Relaxed surfaces of LiSbTeO6 (P312)

Miller indices refer to the conventional cell with roughly a = 5.2 Å, c = 4.5 Å. A slab's termination, or an adsorbate's site, needn't be the most stable one. Unless it was free, the lattice is the bulk crystal's, which may come from another functional.

A (0001) slab (6 Li, 36 O, 6 Sb and 6 Te atoms), relaxed in r2SCAN+rVV10:
54
Lattice="5.2157 0 0 0 9.0338 0 0 0 28.4242" pbc="T T F"
Li 0.004 9.03 8.009
O 1.908 0.026 8.505
O 4.212 1.615 8.502
O 1.636 2.743 8.458
O 4.586 4.567 8.477
O 1.578 6.251 8.474
O 4.281 7.385 8.518
Sb 0.001 3.028 9.543
Te 2.585 1.514 9.576
Te 0.011 6.014 9.558
Sb 2.596 7.513 9.593
O 3.303 0.043 10.627
O 0.96 1.626 10.639
O 3.517 2.868 10.601
O 0.731 4.552 10.63
O 3.593 6.128 10.619
O 0.902 7.372 10.655
Li 0.018 0.003 11.931
Li 2.587 4.513 11.858
O 4.228 1.631 13.146
O 1.69 2.846 13.147
O 4.515 4.556 13.147
O 1.904 0.036 13.152
O 1.625 6.149 13.153
O 4.293 7.366 13.152
Te 2.608 1.506 14.214
Sb 0.001 3.011 14.206
Te 0 6.022 14.21
Sb 2.607 7.528 14.219
O 3.309 0.039 15.277
O 0.983 1.632 15.271
O 3.53 2.849 15.272
O 0.704 4.553 15.272
O 3.596 6.147 15.278
O 0.918 7.363 15.277
Li 2.59 4.52 16.493
Li 0.021 9.03 16.567
O 1.877 0.035 17.794
O 4.23 1.611 17.805
O 1.706 2.855 17.769
O 4.52 4.56 17.798
O 1.648 6.143 17.785
O 4.307 7.384 17.823
Sb 0.012 2.996 18.831
Te 0.023 6.031 18.848
Te 2.597 1.497 18.866
Sb 2.607 7.545 18.881
O 3.238 0.05 19.947
O 1.03 1.734 19.95
O 3.542 2.868 19.906
O 0.7 4.543 19.919
O 3.611 6.131 19.922
O 0.972 7.26 19.966
Li 2.604 4.513 20.415

A (0001) slab (10 Li, 60 O, 10 Sb and 10 Te atoms), relaxed in r2SCAN+rVV10 with the first 32 atoms held:
90
Lattice="5.2157 0 0 0 9.0338 0 0 0 37.8536" pbc="T T F"
O 3.323 0.036 15.298
O 0.978 1.621 15.298
O 3.523 2.859 15.298
O 0.715 4.553 15.298
O 3.586 6.138 15.298
O 0.915 7.376 15.298
Li 0 0 16.569
Li 2.608 4.517 16.569
O 1.893 0.036 17.841
O 4.238 1.621 17.841
O 1.693 2.859 17.841
O 4.501 4.553 17.841
O 1.63 6.138 17.841
O 4.3 7.376 17.841
Te 2.608 1.506 18.927
Sb 0 3.011 18.927
Te 0 6.023 18.927
Sb 2.608 7.528 18.927
O 3.323 0.036 20.013
O 0.978 1.621 20.013
O 3.523 2.859 20.013
O 0.715 4.553 20.013
O 3.586 6.138 20.013
O 0.915 7.376 20.013
Li 0 0 21.284
Li 2.608 4.517 21.284
O 1.893 0.036 22.556
O 4.238 1.621 22.556
O 1.693 2.859 22.556
O 4.501 4.553 22.556
O 1.63 6.138 22.556
O 4.3 7.376 22.556
Li 0.005 9.029 8.036
O 1.91 0.026 8.532
O 4.214 1.615 8.531
O 1.637 2.743 8.487
O 4.587 4.566 8.505
O 1.579 6.25 8.501
O 4.283 7.384 8.545
Te 2.586 1.514 9.604
Sb 0.002 3.028 9.572
Te 0.012 6.014 9.586
Sb 2.597 7.513 9.62
O 3.518 2.867 10.63
O 3.594 6.127 10.646
O 3.304 0.042 10.654
O 0.961 1.625 10.667
O 0.732 4.552 10.658
O 0.903 7.372 10.682
Li 2.587 4.514 11.887
Li 0.019 0.003 11.959
O 1.907 0.038 13.179
O 4.227 1.634 13.176
O 1.687 2.843 13.177
O 4.518 4.555 13.176
O 1.622 6.15 13.179
O 4.294 7.364 13.178
Te 2.608 1.506 14.243
Sb 0 3.012 14.238
Te 0 6.022 14.24
Sb 2.608 7.527 14.241
Te 2.608 1.505 23.613
Sb 0 3.01 23.613
Te 0 6.023 23.611
Sb 2.608 7.529 23.616
O 3.306 0.038 24.677
O 0.986 1.634 24.675
O 3.53 2.847 24.676
O 0.701 4.555 24.675
O 3.596 6.151 24.677
O 0.921 7.36 24.676
Li 2.589 4.52 25.895
Li 0.021 9.03 25.966
O 1.876 0.035 27.196
O 4.229 1.611 27.207
O 1.705 2.855 27.172
O 4.519 4.559 27.199
O 1.647 6.142 27.186
O 4.306 7.384 27.224
Sb 0.011 2.996 28.234
Te 0.021 6.031 28.249
Te 2.596 1.497 28.268
Sb 2.606 7.544 28.282
O 3.236 0.049 29.349
O 3.541 2.867 29.308
O 0.698 4.543 29.321
O 3.61 6.131 29.323
O 1.029 1.733 29.352
O 0.97 7.26 29.367
Li 2.603 4.512 29.818
